Relaxed surfaces of TbBiO3 (R3c)

Miller indices refer to the conventional cell with roughly a = 6.0 Å, c = 15.3 Å. A slab's termination, or an adsorbate's site, needn't be the most stable one. Unless it was free, the lattice is the bulk crystal's, which may come from another functional.

A (01-12) slab (6 Bi, 18 O and 6 Tb atoms), relaxed in r2SCAN with the first 10 atoms held:
30
Lattice="6.083 0 0 0 6.1093 0 0 0 26.3018" pbc="T T F"
O 5.076 2.131 12.001
O 4.048 5.186 12.001
Tb 3.041 3.052 12.082
Tb 0 6.106 12.082
O 1.623 1.517 12.875
O 1.418 4.572 12.875
Bi 0 2.613 13.92
Bi 3.041 5.668 13.92
O 5.466 0.515 14.301
O 3.658 3.57 14.301
O 0.954 2.185 7.741
O 2.088 5.24 7.741
Tb 0.152 0.086 7.937
Tb 2.889 3.141 7.937
O 4.411 1.581 8.576
O 4.713 4.635 8.576
Bi 5.969 2.679 9.711
Bi 3.155 5.734 9.711
O 0.607 0.538 9.979
O 2.435 3.592 9.979
O 0.879 2.281 16.154
O 2.163 5.336 16.154
Tb 6.034 0.003 16.422
Tb 3.091 3.057 16.422
O 4.238 1.28 17.084
O 4.887 4.334 17.084
Bi 0.163 2.779 18.175
Bi 2.878 5.834 18.175
O 0.95 0.638 18.341
O 2.091 3.692 18.341

A (11-20) slab (8 Bi, 24 O and 8 Tb atoms), relaxed in r2SCAN:
40
Lattice="6.1093 0 0 0.0526 8.6211 0 0 0 27.3408" pbc="T T F"
O 5.009 2.044 8.51
O 2.15 3.869 8.469
O 0.385 6.562 8.559
Bi 2.94 1.986 9.07
Bi 2.359 6.152 9.131
Tb 6.112 3.927 9.258
Tb 0.036 0.106 9.364
O 2.098 8.178 10.117
O 0.751 2.128 10.398
O 4.663 4.887 10.61
O 1.449 5.133 10.764
O 3.459 2.158 11.187
O 5.192 8.515 11.232
Tb 2.994 4.217 12.06
Tb 3.012 8.56 12.088
Bi 5.6 6.027 12.216
Bi 5.753 1.794 12.255
O 3.476 6.474 12.623
O 5 4.202 13.313
O 1.233 0.677 13.386
O 4.288 0.677 13.955
O 1.945 4.202 14.028
O 0.421 6.474 14.717
Bi 2.698 1.794 15.086
Bi 2.545 6.027 15.125
Tb 6.049 4.217 15.281
Tb 6.067 8.56 15.253
O 2.137 8.515 16.109
O 0.404 2.158 16.153
O 4.504 5.133 16.577
O 1.608 4.887 16.73
O 3.806 2.128 16.942
O 5.153 8.178 17.223
Tb 3.09 0.106 17.976
Tb 3.057 3.927 18.083
Bi 5.414 6.152 18.21
Bi 5.995 1.986 18.271
O 1.954 2.044 18.831
O 3.44 6.562 18.782
O 5.204 3.869 18.871

A (11-26) slab (24 Bi, 72 O and 24 Tb atoms), relaxed in r2SCAN with the first 44 atoms held:
120
Lattice="10.536 0 0 -3.512 15.747 0 0 0 26.9664" pbc="T T F"
O 2.219 5.978 11.305
O 5.731 13.852 11.305
O 5.03 6.279 11.552
O -1.994 14.153 11.552
O 3.274 3.295 12.335
O 6.786 11.169 12.335
Tb 5.268 2.311 12.561
O 0.463 3.597 12.583
Tb 7.024 6.248 12.561
Tb -1.756 10.185 12.561
O 3.975 11.47 12.583
Tb 0 14.122 12.561
O 6.799 3.915 12.844
O -0.225 11.788 12.844
O 10.311 0.136 12.974
O 3.287 8.01 12.974
Bi 1.756 1.868 13.101
Bi 3.512 5.805 13.101
Bi 5.268 9.742 13.101
Bi 7.024 13.679 13.101
O 3.975 0.454 13.236
O 7.487 8.328 13.236
O 6.786 0.756 13.483
O -0.238 8.629 13.483
O 8.542 5.645 14.266
O 1.518 13.519 14.266
Tb 8.78 0.724 14.492
Tb 0 4.661 14.492
O 5.731 5.947 14.514
Tb 1.756 8.598 14.492
Tb 3.512 12.535 14.492
O -1.293 13.82 14.514
O 1.531 6.264 14.775
O 5.043 14.138 14.775
O 5.043 2.486 14.905
O -1.981 10.36 14.905
Bi 5.268 0.281 15.032
Bi 7.024 4.218 15.032
Bi -1.756 8.155 15.032
Bi 0 12.092 15.032
O 9.243 2.804 15.167
O 2.219 10.678 15.167
O 1.518 3.105 15.414
O 5.03 10.979 15.414
O -1.713 9.43 7.593
O 6.955 6.357 8.788
O 4.015 6.884 8.805
Bi 7.284 9.252 8.948
Tb -0.056 9.374 8.912
O -2.998 14.813 8.855
O 3.161 3.29 9.01
Tb 8.888 5.444 8.989
Tb 1.802 13.285 9.034
O -0.071 14.372 8.965
O 6.891 11.308 9.104
Tb 6.946 1.445 9.168
O -0.154 7.04 9.245
Bi 3.291 1.25 9.296
O 3.267 14.946 9.311
Bi 5.233 5.369 9.35
Bi -1.81 13.224 9.387
O 7.605 3.468 9.475
O 0.567 11.423 9.495
O -0.241 3.818 9.77
O 3.274 11.735 9.771
O 5.178 1.503 10.389
O -1.585 9.273 10.485
Tb 10.47 0.036 10.637
Tb 1.775 3.923 10.563
Tb 3.548 7.93 10.615
O 1.495 8.817 10.592
Tb 5.323 11.664 10.552
O 8.38 0.918 10.653
O 1.718 1.469 10.807
O 5.079 9.441 10.949
O 8.671 5.585 11.181
O 1.706 13.481 11.236
Bi 0.224 7.21 11.341
Bi 1.842 11.194 11.345
Bi 8.843 3.407 11.368
Bi 3.702 14.852 11.461
O 3.322 8.032 16.14
O 10.386 0.236 16.2
O 7.368 0.426 16.376
Tb 5.298 7.018 16.449
O 0.437 8.459 16.409
Tb 7.019 10.999 16.434
Tb -1.694 14.932 16.425
Tb 3.586 3.09 16.53
O 6.939 8.622 16.702
O 3.459 0.727 16.76
O 3.744 5.289 16.802
O -0.107 4.898 16.889
Bi 1.935 6.478 16.905
O 3.274 12.654 16.941
Bi 3.63 10.467 17.002
Bi 0.137 2.598 17.052
O 6.852 5.443 17.147
O -2.917 13.084 17.148
O -0.141 13.315 17.197
Bi 5.413 14.651 17.233
O 5.355 2.858 18.047
O -1.904 10.621 18.009
O 2.071 2.576 18.149
O 5.589 10.5 18.149
Tb 8.815 5.722 18.156
Tb -0.162 9.425 18.253
Tb 1.726 13.191 18.308
Tb 6.78 1.1 18.364
O 5.456 7.212 18.699
Bi -1.523 12.663 18.745
O -1.641 15.067 18.696
O 8.638 0.199 18.857
Bi 3.248 0.842 18.945
O -1.432 7.73 18.866
Bi 6.792 8.827 18.889
O 1.801 15.338 18.858
Bi 5.816 4.759 18.985
O 0.775 11.342 18.981
O 7.803 4.343 19.466

A (11-23) slab (8 Bi, 24 O and 8 Tb atoms), relaxed in r2SCAN with the first 18 atoms held:
40
Lattice="6.1093 0 0 3.0284 10.0914 0 0 0 25.4107" pbc="T T F"
O 6.624 3.277 10.897
O 7.627 7.361 11.248
Tb 6.106 9.168 11.225
O 4.572 7.547 11.336
O 5.212 0.021 11.582
Bi 5.668 5.633 11.588
O 3.57 4.912 11.669
O 2.158 0.951 12.021
Tb 6.133 1.826 12.524
Bi 2.613 8.383 12.887
O 6.624 8.777 13.495
O 4.598 2.77 13.847
Tb 3.078 4.576 13.823
O 1.544 2.955 13.934
Bi 2.639 1.041 14.186
O 5.212 5.521 14.18
O 0.541 0.321 14.268
O 2.158 6.451 14.619
Bi 5.534 7.446 7.946
O 3.594 7.844 8.404
Tb 6.212 3.562 8.839
O 1.314 1.575 8.966
O 4.616 1.959 8.989
O 2.164 4.437 8.989
O 6.446 8.925 9.032
O 5.328 5.652 9.229
Bi 5.741 0.185 9.259
Tb 2.969 6.321 9.96
Bi 2.708 2.692 10.304
Tb 6.042 7.409 15.311
Bi 5.81 3.939 15.596
O 3.631 4.156 16.132
O 4.228 8.123 16.247
Tb 0.102 0.011 16.374
O 2.036 1.171 16.507
O 7.622 8.48 16.535
O 6.568 5.709 16.685
Bi 2.622 6.675 16.728
O 5.103 1.717 17.297
Tb 3.254 2.53 17.464
